Relaxed crystal structures

Bi5Sn2O12 (C2/m), relaxed in r2SCAN:
{"group": "C2/m", "cell": {"a": 13.061, "b": 6.292, "c": 7.352, "beta": 109.1}, "sites": [["Bi", "2a", 0, 0, 0], ["Bi", "4i", 0.2872, 0, 0.1546], ["Bi", "4i", 0.3174, 0, 0.6756], ["Sn", "4h", 0, 0.2459, 0.5], ["O", "4i", -0.0022, 0, 0.3144], ["O", "4i", 0.4968, 0, 0.6872], ["O", "8j", 0.1408, 0.2268, 0.0944], ["O", "8j", 0.1655, 0.2769, 0.5943]]}

Bi2MgSnS5 (P3m1), relaxed in r2SCAN:
{"group": "P3m1", "cell": {"a": 3.977, "c": 16.2}, "sites": [["S", "1a", 0, 0, 0], ["Bi", "1b", "1/3", "2/3", 0.089], ["S", "1c", "2/3", "1/3", 0.2076], ["Sn", "1a", 0, 0, 0.3131], ["S", "1b", "1/3", "2/3", 0.4248], ["Mg", "1c", "2/3", "1/3", 0.5113], ["S", "1a", 0, 0, 0.5964], ["Bi", "1b", "1/3", "2/3", 0.7165], ["S", "1c", "2/3", "1/3", 0.8055]]}

Bi2CdSnS5 (P3m1), relaxed in r2SCAN:
{"group": "P3m1", "cell": {"a": 4.023, "c": 16.139}, "sites": [["S", "1a", 0, 0, 0], ["Bi", "1b", "1/3", "2/3", 0.0879], ["S", "1c", "2/3", "1/3", 0.2057], ["Sn", "1a", 0, 0, 0.3103], ["S", "1b", "1/3", "2/3", 0.4179], ["Cd", "1c", "2/3", "1/3", 0.5109], ["S", "1a", 0, 0, 0.6015], ["Bi", "1b", "1/3", "2/3", 0.7193], ["S", "1c", "2/3", "1/3", 0.8071]]}

SrBi2SnS5 (P3m1), relaxed in r2SCAN:
{"group": "P3m1", "cell": {"a": 4.11, "c": 16.527}, "sites": [["S", "1a", 0, 0, 0], ["Bi", "1b", "1/3", "2/3", 0.0826], ["S", "1c", "2/3", "1/3", 0.196], ["Sn", "1a", 0, 0, 0.2965], ["S", "1b", "1/3", "2/3", 0.4025], ["Sr", "1c", "2/3", "1/3", 0.5103], ["S", "1a", 0, 0, 0.6178], ["Bi", "1b", "1/3", "2/3", 0.7315], ["S", "1c", "2/3", "1/3", 0.8145]]}

Bi2MgSnSeS4 (P3m1), relaxed in r2SCAN:
{"group": "P3m1", "cell": {"a": 4, "c": 16.352}, "sites": [["S", "1a", 0, 0, 0], ["Bi", "1b", "1/3", "2/3", 0.0878], ["S", "1c", "2/3", "1/3", 0.204], ["Sn", "1a", 0, 0, 0.3085], ["S", "1b", "1/3", "2/3", 0.4177], ["Mg", "1c", "2/3", "1/3", 0.5042], ["S", "1a", 0, 0, 0.587], ["Bi", "1b", "1/3", "2/3", 0.7062], ["Se", "1c", "2/3", "1/3", 0.8047]]}

Bi2SnS4 (Pnma), relaxed in SCAN:
{"group": "Pnma", "cell": {"a": 12.23, "b": 4.025, "c": 14.758}, "sites": [["Bi", "4c", 0.0715, 0.25, 0.101], ["Bi", "4c", 0.0748, 0.25, 0.6044], ["Sn", "4c", 0.2234, 0.25, 0.8278], ["S", "4c", 0.0141, 0.25, 0.7867], ["S", "4c", 0.0689, 0.25, 0.4113], ["S", "4c", 0.2705, 0.25, 0.1982], ["S", "4c", 0.3601, 0.25, 0.4801]]}

Hf2Co2SnBi (P-4m2), relaxed in r2SCAN:
{"group": "P-4m2", "cell": {"a": 4.329, "c": 6.122}, "sites": [["Sn", "1a", 0, 0, 0], ["Bi", "1c", 0.5, 0.5, 0.5], ["Hf", "1b", 0.5, 0.5, 0], ["Hf", "1d", 0, 0, 0.5], ["Co", "2g", 0, 0.5, 0.2473]]}

HfTaCo2SnBi (P-4m2), relaxed in r2SCAN:
{"group": "P-4m2", "cell": {"a": 4.266, "c": 6.041}, "sites": [["Sn", "1a", 0, 0, 0], ["Bi", "1c", 0.5, 0.5, 0.5], ["Ta", "1b", 0.5, 0.5, 0], ["Hf", "1d", 0, 0, 0.5], ["Co", "2g", 0, 0.5, 0.2395]]}

HfTaIr2SnBi (P-4m2), relaxed in r2SCAN:
{"group": "P-4m2", "cell": {"a": 4.455, "c": 6.31}, "sites": [["Sn", "1a", 0, 0, 0], ["Bi", "1c", 0.5, 0.5, 0.5], ["Ta", "1b", 0.5, 0.5, 0], ["Hf", "1d", 0, 0, 0.5], ["Ir", "2g", 0, 0.5, 0.238]]}

Bi2SnS4 (Pnma), relaxed in r2SCAN:
{"group": "Pnma", "cell": {"a": 11.456, "b": 4.011, "c": 16.221}, "sites": [["Bi", "4c", 0.3113, 0.25, 0.3212], ["Bi", "4c", 0.1513, 0.25, 0.0467], ["Sn", "4c", 0.0094, 0.75, 0.4051], ["S", "4c", 0.1633, 0.75, 0.2794], ["S", "4c", 0.3915, 0.25, 0.1575], ["S", "4c", 0.2191, 0.25, 0.4812], ["S", "4c", 0.4681, 0.75, 0.4078]]}

Bi2SnS4 (Pnma), relaxed in r2SCAN:
{"group": "Pnma", "cell": {"a": 11.545, "b": 4.06, "c": 16.145}, "sites": [["Bi", "4c", 0.3312, 0.25, 0.3307], ["Sn", "4c", 0.1546, 0.25, 0.0482], ["Bi", "4c", 0.042, 0.75, 0.3942], ["S", "4c", 0.1833, 0.75, 0.2719], ["S", "4c", 0.4143, 0.25, 0.1602], ["S", "4c", 0.2091, 0.25, 0.4755], ["S", "4c", 0.465, 0.75, 0.4103]]}
